Relaxed point defects in Mg7Al22O40 (Cm)

Each is one defect in a periodic cell, named by the atoms that it adds and removes. Nearby atoms may have rearranged, and its site needn't be the most stable one. Unless it was free, the lattice is the bulk crystal's, which may come from another functional.

One interstitial Cl atom (Al66ClMg21O120, charge +1), loosely relaxed in r2SCAN:
208
Lattice="9.8203 0 0.0034 4.9101 8.517 0.0017 -3.3578 0 23.1524" pbc="T T T"
Mg 4.935 2.835 0.001
O 4.062 1.271 0.778
O 8.972 1.56 0.785
O 6.746 2.836 0.765
O 8.971 4.111 0.781
O 4.062 4.4 0.78
O 11.655 5.677 0.764
O 4.06 6.951 0.779
O 8.973 7.236 0.783
O 6.746 8.513 0.761
O 1.681 2.836 0.907
O 6.589 5.675 0.909
O 11.5 8.515 0.913
Al 2.497 1.412 1.829
Al 7.406 1.424 1.835
Al 9.857 2.837 1.84
Al 2.496 4.263 1.829
Al 7.406 4.251 1.834
Al 4.946 5.678 1.838
Al 7.406 7.101 1.832
Al 12.316 7.091 1.835
Al 9.857 8.515 1.841
O 8.215 2.839 2.842
O 3.304 5.679 2.838
O 8.215 8.516 2.838
O 8.04 0.001 3
O 5.853 1.267 2.996
O 0.946 1.575 2.99
O 3.131 2.839 2.994
O 10.763 4.105 2.988
O 5.853 4.415 2.996
O 8.039 5.677 2.998
O 5.853 6.946 2.992
O 10.765 7.254 3.001
Mg 0.035 0.004 3.568
Mg 4.946 2.842 3.573
Mg 9.855 5.678 3.568
Al 1.665 2.843 4.14
Al 6.576 5.683 4.147
Al 6.578 0.007 4.151
Mg 3.294 0.007 4.732
Mg 8.196 2.847 4.74
Mg 3.288 5.691 4.734
O 2.386 1.581 5.447
O 10.014 2.847 5.438
O 2.377 4.113 5.435
O 5.105 5.692 5.443
O 7.294 6.953 5.448
O 5.107 0.012 5.452
O 7.292 1.277 5.461
O 7.29 4.42 5.458
O 12.205 7.267 5.462
O 0.025 0.017 5.578
O 4.946 2.845 5.585
O 9.843 5.685 5.576
Al 8.192 0.02 6.509
Al 0.832 1.444 6.482
Al 5.75 1.419 6.5
Al 3.279 2.852 6.481
Al 5.741 4.285 6.495
Al 10.651 4.256 6.481
Al 8.192 5.684 6.497
Al 5.747 7.103 6.483
Al 10.656 7.119 6.489
O 1.57 0.014 7.626
O 6.555 0.02 7.601
O 9.054 1.355 7.604
O 4.139 1.519 7.601
O 1.643 2.846 7.566
O 4.113 4.191 7.556
O 9.055 4.351 7.599
O 6.565 5.7 7.578
O 11.384 5.695 7.615
O 9.053 7.019 7.585
O 4.146 7.205 7.585
O 6.479 2.854 7.66
Al 3.311 5.706 8.241
Al 8.23 2.856 8.314
Al 8.222 8.515 8.253
Al 0.091 0.014 8.906
Al 4.972 2.851 8.889
Al 9.918 5.708 8.892
Al 6.476 0.028 9.448
Al 1.559 2.837 9.385
Al 6.48 5.718 9.41
O 5.422 4.35 9.764
O 10.511 4.285 9.842
O 8.243 0.043 9.929
O 0.653 1.428 9.865
O 5.518 1.456 9.905
O 3.297 2.855 9.895
O 8.255 5.669 9.921
O 5.534 7.117 9.867
O 10.451 7.121 9.865
O 3.268 5.768 9.961
O 8.246 8.485 9.975
O 8.308 2.868 10.052
Al 3.935 1.334 11.027
Al 3.838 4.379 10.982
Al 9.016 1.412 11.116
Al 9.129 4.26 11.074
Al 4.022 7.141 11.092
Al 8.974 7.083 11.099
Cl 6.123 3.458 12.041
O 4.453 2.762 12.145
O 9.706 5.693 12.127
O 4.778 8.501 12.129
O 4.78 0.01 12.176
O 2.496 1.359 12.206
O -0.062 2.826 12.207
O 2.468 4.303 12.201
O 4.704 5.736 12.154
O 2.51 7.098 12.205
O 7.451 7.101 12.204
O 7.569 1.383 12.3
O 7.711 4.342 12.292
Al 1.686 2.82 12.778
Al 6.497 5.74 12.766
Al 11.471 8.512 12.775
Al 3.058 5.702 13.271
Al 7.995 8.497 13.286
Al 8.184 2.758 13.398
Al 9.674 5.668 13.895
Al 4.764 8.486 13.89
Al 4.763 2.822 14.008
O 3.89 1.334 14.5
O 8.839 4.165 14.531
O 3.888 4.31 14.481
O 6.538 5.644 14.527
O 1.608 5.666 14.517
O 3.88 7.019 14.488
O 8.793 7.139 14.487
O 6.523 8.488 14.514
O -0.965 1.448 14.553
O 1.647 2.82 14.55
O 6.564 2.783 14.599
O 11.454 8.507 14.552
Mg 4.837 5.664 15.64
Mg 9.752 8.489 15.65
Al 2.376 1.42 15.685
Al 7.287 1.372 15.715
Mg -0.046 2.82 15.7
Al 2.375 4.222 15.678
Al 7.291 4.25 15.696
Al 2.369 7.104 15.679
Al 7.283 7.055 15.673
O 3.085 2.823 16.711
O 8.045 2.817 16.736
O 3.122 5.661 16.698
O 7.975 5.658 16.711
O 5.812 6.959 16.749
O 3.065 8.491 16.73
O 8.031 8.494 16.702
O 5.806 1.273 16.777
O 0.923 1.517 16.78
O 0.92 4.125 16.776
O 5.808 4.358 16.755
O 10.72 7.193 16.764
Mg 9.793 5.658 17.437
Mg 4.89 8.496 17.434
Mg 4.895 2.821 17.45
Al 6.463 5.662 17.938
Al 1.577 2.824 17.952
Al 11.372 8.491 17.953
Al 8.064 2.821 18.547
Al 3.149 5.662 18.52
Al 8.059 8.499 18.524
O 7.203 1.348 19.098
O 2.306 1.459 19.094
O -0.015 2.824 19.118
O 2.304 4.188 19.093
O 7.203 4.299 19.09
O 4.888 5.664 19.105
O 7.203 7.026 19.083
O 2.294 7.132 19.091
O 9.796 8.497 19.115
O 4.954 2.825 19.347
O 9.863 5.661 19.339
O 4.954 8.504 19.337
Al 0.754 1.379 20.338
Al 5.665 1.434 20.345
Mg 3.243 2.825 20.331
Al 5.664 4.218 20.342
Al 0.754 4.273 20.34
Mg 8.15 5.665 20.321
Al 5.663 7.114 20.337
Al 10.571 7.055 20.341
Mg 3.241 8.501 20.322
O 1.495 2.826 21.219
O 6.403 5.667 21.213
O 11.313 8.502 21.22
O 1.466 5.666 21.447
O 6.378 8.505 21.447
O -0.701 1.292 21.509
O 4.213 1.523 21.52
O 6.38 2.828 21.452
O 4.21 4.133 21.515
O 9.12 4.363 21.516
O 9.117 6.97 21.512
O 4.212 7.201 21.513
Mg 8.182 2.828 22.111
Mg 3.268 5.669 22.107
Mg 8.179 8.506 22.111
Al 4.879 8.508 22.649
Al 4.879 2.832 22.652
Al 9.786 5.671 22.65
Mg 6.486 5.672 23.149
Mg 1.576 8.513 23.151

One interstitial Cl atom (Al66ClMg21O120, atomic moments summing to 0.9 μB), loosely relaxed in r2SCAN:
208
Lattice="9.8203 0 0.0034 4.9101 8.517 0.0017 -3.3578 0 23.1524" pbc="T T T"
Mg 0.035 0.021 0.013
Mg 4.933 2.847 0.012
Mg 9.847 5.701 0.018
O 1.845 0.012 0.787
O 4.069 1.285 0.8
O 8.967 1.589 0.761
O 6.744 2.858 0.771
O 8.969 4.131 0.773
O 4.077 4.423 0.77
O 11.669 5.695 0.754
O 4.077 6.967 0.775
O 8.977 7.263 0.801
O 6.601 0.019 0.909
O 1.691 2.859 0.895
O 6.603 5.699 0.925
Al 7.419 1.438 1.841
Al 9.859 2.858 1.823
Al 2.509 4.279 1.823
Al 7.416 4.27 1.849
Al 4.965 5.693 1.849
Al 12.334 7.108 1.834
Al 4.962 0.012 1.872
Al 2.505 1.431 1.856
Al 7.424 7.123 1.874
O 8.223 2.855 2.841
O 3.326 5.686 2.823
O 3.323 0.021 2.896
O 0.919 1.603 2.939
O 8.082 0.019 2.982
O 5.886 1.269 3.005
O 3.137 2.87 2.982
O 10.763 4.133 2.97
O 5.871 4.425 3.01
O 8.065 5.69 3.001
O 5.872 6.949 3.016
O 10.802 7.252 2.972
Mg 0.077 0.019 3.595
Mg 4.963 2.837 3.578
Mg 9.877 5.705 3.6
Al 1.625 2.864 4.113
Al 6.623 5.692 4.179
Al 11.546 8.498 4.158
Mg 3.382 5.64 4.718
Mg 8.194 2.821 4.754
Mg 3.359 0.061 4.869
O 2.261 1.615 5.281
O 2.41 4.11 5.431
O 12.314 7.201 5.39
O 10.145 8.413 5.396
O 7.328 1.239 5.489
O 9.997 2.862 5.458
O 7.363 4.431 5.456
O 5.174 5.657 5.475
O 7.355 6.948 5.481
O 5.01 2.831 5.589
O 9.905 5.652 5.592
O 4.99 8.494 5.591
Al 3.28 2.797 6.387
Al 0.864 1.42 6.488
Al 5.837 4.245 6.496
Al 10.691 4.226 6.507
Al 8.26 5.688 6.535
Al 10.775 7.037 6.461
Al 5.82 7.08 6.542
Al 13.182 8.466 6.484
Al 5.723 1.31 6.561
O 3.799 1.173 6.964
O 11.666 8.323 7.519
O 9.11 1.32 7.613
O 1.685 2.824 7.571
O 4.185 4.083 7.617
O 9.125 4.348 7.623
O 11.467 5.627 7.643
O 6.625 5.675 7.619
O 9.154 6.978 7.635
O 4.227 7.122 7.598
O 6.593 2.934 7.663
O 6.51 8.491 7.681
Al 3.483 0.044 8.311
Al 8.32 2.846 8.29
Al 3.379 5.653 8.284
O 5.142 1.171 8.568
Al 5.064 2.985 8.911
Al 9.97 5.69 8.933
Al 5.093 8.513 8.934
Al 11.469 8.434 9.303
Al 1.613 2.856 9.415
Al 6.547 5.719 9.458
O 0.733 1.423 9.906
O 3.389 2.824 9.946
O 5.572 4.33 9.933
O 10.534 4.281 9.902
O 5.599 7.105 9.927
O 10.493 7.119 9.909
O 13.236 8.506 9.913
O 8.411 2.846 10.026
O 3.384 5.681 10.013
O 8.298 5.691 9.955
O 3.397 0.043 10.083
Cl 6.108 1.676 10.556
Al -0.727 1.422 11.12
Al 4.017 4.307 11.144
Al 9.005 4.276 11.122
Al 4.069 7.106 11.107
Al 8.97 7.119 11.142
Al 3.827 1.433 11.241
O -0.121 2.863 12.24
O 4.598 2.872 12.225
O 7.44 4.227 12.226
O 2.488 4.309 12.239
O 4.763 5.688 12.232
O 9.643 5.694 12.171
O 2.528 7.099 12.225
O 4.758 8.514 12.161
O 4.721 0.006 12.299
O 2.409 1.395 12.318
O 7.546 1.398 12.35
O 7.429 7.102 12.251
Al 1.617 2.891 12.82
Al 6.541 5.667 12.77
Al 11.437 8.487 12.804
Al 8.015 2.881 13.338
Al 3.049 5.703 13.302
Al 7.938 8.488 13.344
Al -0.192 0.012 13.919
Al 9.624 5.7 13.927
Al 4.697 2.859 13.974
O 3.834 1.372 14.547
O -1.04 1.499 14.543
O 6.481 2.853 14.538
O 8.764 4.215 14.529
O 3.834 4.346 14.538
O 1.564 5.703 14.541
O 3.843 7.055 14.52
O 8.75 7.166 14.546
O 1.561 0.001 14.564
O 6.504 0.012 14.573
O 1.592 2.869 14.588
O 6.505 5.681 14.557
Mg 4.797 0.015 15.67
Al 7.247 1.412 15.692
Al 2.329 1.461 15.706
Mg -0.106 2.86 15.682
Al 2.328 4.258 15.704
Al 7.235 4.299 15.695
Mg 4.799 5.699 15.657
Al 2.332 7.138 15.695
Al 7.235 7.084 15.704
O -1.882 0.018 16.738
O 3.075 0.013 16.733
O 3.027 2.859 16.749
O 7.986 2.86 16.725
O 3.079 5.7 16.726
O 7.931 5.689 16.743
O 5.776 1.319 16.778
O 0.863 1.558 16.793
O 0.861 4.162 16.791
O 5.766 4.393 16.778
O 5.768 6.989 16.785
O 10.684 7.237 16.786
Mg -0.062 0.016 17.447
Mg 4.848 2.854 17.449
Mg 9.753 5.701 17.447
Al 6.437 0.02 17.955
Al 1.524 2.859 17.96
Al 6.428 5.692 17.957
Al 3.116 0.018 18.543
Al 8.027 2.859 18.539
Al 3.116 5.697 18.539
O 4.859 0.021 19.125
O 7.179 1.384 19.104
O 2.266 1.493 19.109
O -0.054 2.858 19.127
O 2.267 4.222 19.106
O 7.175 4.333 19.104
O 4.856 5.695 19.129
O 7.175 7.059 19.107
O 2.269 7.173 19.104
O 4.927 2.858 19.348
O 9.839 5.699 19.349
O 0.017 0.017 19.353
Mg -1.692 0.018 20.337
Al 5.64 1.467 20.349
Mg 3.216 2.859 20.332
Al 0.732 4.306 20.347
Mg 8.128 5.698 20.335
Al 0.731 1.408 20.354
Al 5.639 4.249 20.351
Al 5.64 7.143 20.356
Al 10.553 7.09 20.35
O 6.382 0.021 21.231
O 1.471 2.857 21.228
O 6.382 5.696 21.232
O 6.36 2.859 21.447
O 1.456 5.698 21.445
O 1.453 0.016 21.458
O -0.717 1.316 21.531
O 4.186 1.557 21.515
O 4.186 4.16 21.52
O 9.103 4.396 21.517
O 9.104 6.999 21.52
O 4.192 7.233 21.532
Mg 3.26 0.018 22.118
Mg 8.166 2.86 22.109
Mg 3.255 5.696 22.128
Al -0.038 0.015 22.674
Al 4.862 2.858 22.656
Al 9.787 5.696 22.656

One interstitial Ag atom (AgAl66Mg21O120, charge +1), loosely relaxed in r2SCAN:
208
Lattice="9.8203 0 0.0034 4.9101 8.517 0.0017 -3.3578 0 23.1524" pbc="T T T"
Mg 4.931 2.84 0
O 1.834 0 0.765
O 4.061 1.275 0.782
O 8.969 1.565 0.78
O 6.742 2.84 0.768
O 8.97 4.114 0.781
O 4.061 4.405 0.781
O 11.653 5.68 0.768
O 4.061 6.955 0.781
O 8.97 7.243 0.783
O 6.589 0.001 0.913
O 1.68 2.84 0.907
O 6.59 5.679 0.913
Al 4.947 0 1.841
Al 2.498 1.415 1.831
Al 7.408 1.426 1.834
Al 9.857 2.839 1.837
Al 2.498 4.265 1.831
Al 7.408 4.254 1.834
Al 4.947 5.68 1.841
Al 7.409 7.103 1.835
Al 12.318 7.092 1.836
O 3.307 0.001 2.841
O 8.217 2.84 2.84
O 3.308 5.679 2.841
O 8.045 0.002 2.998
O 5.859 1.264 3
O 0.944 1.575 2.989
O 3.134 2.84 2.994
O 10.765 4.104 2.992
O 5.859 4.415 2.999
O 8.047 5.677 2.999
O 5.858 6.943 2.999
O 10.768 7.253 3
Mg 0.041 0.001 3.568
Mg 4.951 2.84 3.567
Mg 9.862 5.678 3.573
Al 1.666 2.84 4.138
Al 6.588 5.679 4.15
Al 11.496 8.516 4.152
Mg 8.209 2.839 4.735
Mg 3.306 5.68 4.737
Mg 8.214 8.516 4.739
O 2.386 1.575 5.438
O 10.023 2.838 5.448
O 2.389 4.104 5.439
O 7.311 1.265 5.462
O 7.311 4.413 5.462
O 5.122 5.681 5.452
O 7.307 6.944 5.454
O 12.219 7.253 5.455
O 10.031 8.516 5.453
O 0.041 0 5.579
O 4.959 2.84 5.58
O 9.862 5.678 5.584
Al 0.848 1.428 6.488
Al 5.763 1.405 6.49
Al 3.285 2.839 6.466
Al 10.669 4.248 6.49
Al 5.763 4.274 6.49
Al 8.21 5.684 6.502
Al 5.764 7.092 6.495
Al 10.674 7.105 6.494
Al 13.121 8.512 6.505
O 9.074 1.33 7.602
O 4.125 1.51 7.564
O 1.651 2.838 7.577
O 4.128 4.169 7.568
O 9.074 4.349 7.601
O 6.582 5.685 7.586
O 11.406 5.681 7.634
O 9.071 7.012 7.601
O 4.16 7.182 7.601
O 6.497 8.515 7.634
O 11.493 8.509 7.586
O 6.492 2.84 7.657
Al 8.262 2.84 8.264
Al 3.329 5.685 8.284
Al 8.242 8.511 8.285
Al 4.903 2.841 8.832
Al 9.934 5.681 8.917
Al 5.024 8.513 8.914
Al 1.564 2.84 9.408
Al 6.503 5.716 9.42
Al 11.413 8.477 9.418
O 5.432 1.337 9.75
O 5.444 4.334 9.764
O 8.262 0.027 9.944
O 0.711 1.39 9.882
O 3.311 2.839 9.914
O 10.53 4.29 9.887
O 8.263 5.651 9.943
O 5.552 7.102 9.881
O 10.463 7.092 9.883
O 8.46 2.841 9.991
O 3.325 5.715 10.008
O 8.229 8.477 10.01
Al -0.703 1.383 11.142
Al 3.915 1.37 11.084
Ag 6.487 2.813 11.075
Al 3.92 4.307 11.087
Al 9.11 4.296 11.144
Al 4.067 7.089 11.114
Al 8.976 7.105 11.113
O 4.798 0.034 12.178
O 2.475 1.373 12.232
O -0.075 2.841 12.222
O 4.556 2.841 12.165
O 2.475 4.304 12.232
O 4.8 5.643 12.178
O 9.703 5.721 12.156
O 2.553 7.077 12.22
O 7.465 7.117 12.224
O 4.799 8.473 12.152
O 7.592 1.359 12.325
O 7.581 4.312 12.316
Al 1.676 2.839 12.804
Al 6.565 5.715 12.784
Al 11.476 8.478 12.786
Al 3.062 5.684 13.305
Al 7.967 8.511 13.311
Al 8.11 2.84 13.381
Al 4.718 2.84 13.942
Al 9.658 5.692 13.922
Al 4.747 8.504 13.918
O 3.863 1.352 14.504
O -1.003 1.48 14.543
O 6.514 2.841 14.491
O 8.814 4.2 14.543
O 3.862 4.328 14.504
O 1.592 5.684 14.535
O 3.867 7.032 14.503
O 8.779 7.165 14.505
O 6.499 8.512 14.539
O 6.528 -0.001 14.552
O 1.623 2.84 14.57
O 6.53 5.679 14.552
Mg 4.821 -0.001 15.651
Al 2.355 1.442 15.695
Al 7.266 1.391 15.69
Mg -0.074 2.84 15.693
Al 2.355 4.237 15.696
Al 7.265 4.289 15.691
Mg 4.822 5.681 15.65
Al 2.352 7.119 15.689
Al 7.262 7.079 15.689
O 3.102 0.001 16.711
O 3.055 2.84 16.731
O 8.003 2.84 16.71
O 3.102 5.68 16.71
O 7.956 5.683 16.727
O 3.047 8.515 16.725
O 5.791 1.304 16.759
O 0.892 1.537 16.784
O 0.891 4.143 16.784
O 5.789 4.377 16.759
O 5.791 6.978 16.767
O 10.7 7.218 16.769
Mg 4.872 2.84 17.443
Mg 9.775 5.682 17.442
Mg 4.866 8.516 17.44
Al 6.446 0.001 17.945
Al 6.445 5.679 17.945
Al 1.548 2.841 17.957
Al 3.129 0.001 18.529
Al 8.039 2.841 18.53
Al 3.13 5.679 18.528
O 4.869 0.003 19.113
O 7.186 1.367 19.091
O 2.28 1.475 19.1
O -0.043 2.84 19.116
O 2.281 4.206 19.1
O 7.185 4.314 19.092
O 4.869 5.678 19.113
O 7.186 7.044 19.093
O 2.276 7.153 19.091
O 0.025 0.001 19.341
O 4.935 2.84 19.344
O 9.846 5.68 19.345
Mg -1.687 0.001 20.321
Al 0.737 1.393 20.341
Al 5.647 1.449 20.341
Mg 3.224 2.841 20.329
Al 5.647 4.232 20.341
Al 0.737 4.288 20.341
Mg 8.133 5.68 20.325
Al 5.647 7.126 20.34
Al 10.558 7.071 20.342
O 6.387 0.002 21.219
O 1.476 2.841 21.22
O 6.387 5.679 21.219
O 1.454 0 21.448
O 6.365 2.84 21.448
O 1.453 5.68 21.448
O -0.716 1.303 21.516
O 4.196 1.537 21.518
O 4.196 4.143 21.518
O 9.105 4.378 21.518
O 9.106 6.983 21.518
O 4.195 7.214 21.516
Mg 3.257 0.001 22.11
Mg 8.168 2.841 22.108
Mg 3.256 5.679 22.109
Al -0.041 0 22.648
Al 4.87 2.84 22.649
Al 9.779 5.68 22.652
Mg -3.336 0.001 23.149
Mg 6.484 5.679 23.152

One interstitial Ag atom (AgAl66Mg21O120, charge +3), loosely relaxed in r2SCAN:
208
Lattice="9.8203 0 0.0034 4.9101 8.517 0.0017 -3.3578 0 23.1524" pbc="T T T"
Mg 9.917 5.711 0.018
Mg 5.007 8.484 0.016
O 4.124 1.303 0.744
O 4.123 4.376 0.744
O 9.122 1.569 0.772
O 1.814 2.839 0.836
O 9.122 4.11 0.772
O 11.733 5.68 0.797
O 4.146 6.919 0.771
O 9.057 7.277 0.773
O 6.823 8.515 0.795
O 6.702 0.021 0.924
O 6.702 5.659 0.925
O 7.041 2.839 1.002
Al 5.059 0.021 1.864
Al 2.577 1.385 1.913
Al 9.978 2.839 1.877
Al 2.577 4.293 1.913
Al 5.058 5.658 1.864
Al 7.501 7.105 1.872
Al 12.411 7.091 1.874
Al 7.578 1.371 1.951
Al 7.577 4.309 1.951
O 3.422 0.011 2.856
O 8.4 2.84 2.911
O 3.42 5.668 2.856
O 5.973 1.26 3.015
O 1.052 1.574 2.988
O 3.222 2.839 2.989
O 10.873 4.104 2.991
O 5.973 4.419 3.015
O 8.164 5.707 3.026
O 5.959 6.946 2.998
O 10.869 7.25 3
O 13.074 8.49 3.027
Mg 5.05 2.84 3.604
Mg 9.976 5.682 3.647
Mg 5.066 8.513 3.645
Al 1.762 2.839 4.204
Al 6.665 5.691 4.21
Al 11.575 8.505 4.21
Mg 8.293 2.839 4.825
Mg 3.39 5.681 4.785
Mg 8.3 8.515 4.786
O 7.379 1.256 5.475
O 2.471 1.575 5.464
O 10.12 2.839 5.462
O 2.471 4.104 5.464
O 7.38 4.423 5.476
O 5.202 5.686 5.462
O 7.38 6.948 5.476
O 12.29 7.248 5.477
O 10.112 8.511 5.463
O 0.119 0.002 5.613
O 5.027 2.84 5.599
O 9.939 5.676 5.617
Al 0.923 1.431 6.536
Al 5.828 1.408 6.531
Al 3.373 2.84 6.538
Al 10.744 4.247 6.54
Al 5.829 4.271 6.531
Al 8.28 5.681 6.549
Al 5.832 7.089 6.542
Al 10.741 7.107 6.543
Al 13.189 8.515 6.55
O 9.134 1.343 7.613
O 4.225 1.5 7.608
O 1.733 2.839 7.609
O 4.224 4.18 7.607
O 9.134 4.336 7.613
O 6.639 5.68 7.614
O 9.135 7.018 7.616
O 4.225 7.178 7.614
O 11.549 8.516 7.615
O 1.651 0.004 7.667
O 6.559 2.84 7.66
O 11.471 5.677 7.669
Al 3.398 0.002 8.3
Al 8.305 2.839 8.302
Al 3.398 5.678 8.3
Al 0.175 0.002 8.957
Al 5.084 2.842 8.953
Al 9.996 5.68 8.96
Al 6.544 0 9.463
Al 1.634 2.839 9.46
Al 6.544 5.676 9.463
O 8.305 0 9.93
O 0.689 1.43 9.904
O 5.598 1.413 9.907
O 3.395 2.839 9.926
O 5.596 4.267 9.907
O 10.511 4.251 9.909
O 8.305 5.678 9.93
O 5.602 7.089 9.908
O 10.509 7.108 9.91
O 3.401 0.008 10.02
O 8.309 2.841 10.02
O 3.401 5.677 10.02
Al 4.071 1.411 11.098
Al 8.976 1.432 11.095
Al 8.981 4.244 11.092
Al 4.065 4.268 11.099
Al 4.072 7.082 11.09
Al 8.976 7.112 11.096
O 4.725 2.837 12.139
O 9.632 5.677 12.142
O 4.726 8.513 12.139
O 4.772 0.001 12.209
O 2.532 1.414 12.207
O 7.442 1.425 12.205
O 9.681 2.839 12.208
O 2.532 4.265 12.207
O 7.441 4.252 12.205
O 4.772 5.677 12.209
O 2.533 7.089 12.204
O 7.443 7.107 12.208
Al 6.535 0.003 12.748
Al 1.625 2.844 12.742
Al 6.535 5.682 12.748
Al 3.053 -0.001 13.267
Al 7.958 2.835 13.266
Al 3.052 5.671 13.267
Al 4.696 2.839 13.895
Al 9.606 5.678 13.906
Al 4.697 8.516 13.905
O 3.826 1.363 14.496
O -1.089 1.475 14.49
O 1.572 2.839 14.523
O 6.457 2.838 14.503
O 8.73 4.202 14.492
O 3.826 4.314 14.497
O 1.551 5.677 14.503
O 6.483 5.68 14.531
O 3.824 7.038 14.494
O 8.735 7.156 14.498
O 6.462 8.515 14.504
O 11.393 8.515 14.533
Al 2.297 1.44 15.634
Al 7.211 1.394 15.641
Mg -0.143 2.839 15.602
Al 2.298 4.237 15.634
Al 7.21 4.284 15.639
Mg 4.772 5.679 15.618
Al 2.3 7.12 15.64
Al 7.211 7.074 15.643
Mg 9.682 8.515 15.62
O 0.821 1.534 16.736
O 2.976 2.839 16.706
O 7.952 2.839 16.684
O 0.821 4.142 16.736
O 3.044 5.68 16.691
O 7.897 5.678 16.717
O 2.987 8.515 16.715
O 7.955 8.514 16.693
O 5.743 1.296 16.752
O 5.742 4.38 16.751
O 5.74 6.978 16.755
O 10.651 7.216 16.757
Mg 4.8 2.839 17.354
Mg 9.713 5.681 17.388
Mg 4.803 8.514 17.386
Al 1.471 2.839 17.866
Al 6.405 5.679 17.894
Al 11.315 8.514 17.897
Al 7.953 2.839 18.471
Al 3.051 5.694 18.482
Al 7.961 8.5 18.484
O 4.781 0.009 19.133
O 7.11 1.373 19.099
O 2.189 1.46 19.065
O -0.122 2.839 19.095
O 2.189 4.218 19.065
O 7.109 4.305 19.098
O 4.782 5.668 19.133
O 7.101 7.039 19.098
O 2.19 7.154 19.097
O 4.828 2.839 19.277
O 9.734 5.69 19.323
O 4.824 8.504 19.321
Al 0.661 1.351 20.228
Mg 3.151 2.839 20.194
Al 0.661 4.326 20.228
Mg -1.776 0.006 20.316
Al 5.533 1.426 20.254
Al 5.533 4.252 20.255
Mg 8.045 5.671 20.319
Al 5.572 7.112 20.31
Al 10.482 7.082 20.312
O 1.333 2.839 21.103
O 6.295 0.028 21.232
O 6.296 5.65 21.232
O 6.187 2.839 21.323
O 1.399 0.017 21.406
O 1.399 5.66 21.407
O 9.043 6.938 21.522
O 4.133 7.257 21.521
O -0.754 1.388 21.588
O 4.08 1.571 21.568
O 4.08 4.107 21.569
O 9.067 4.289 21.591
Mg 7.838 2.839 21.981
Mg 3.212 5.717 22.123
Mg 8.122 8.477 22.123
Al 4.993 2.839 22.694
Al 9.797 5.716 22.667
Al 4.886 8.479 22.665
Mg 0.09 2.84 22.814
Ag 2.387 2.835 22.779
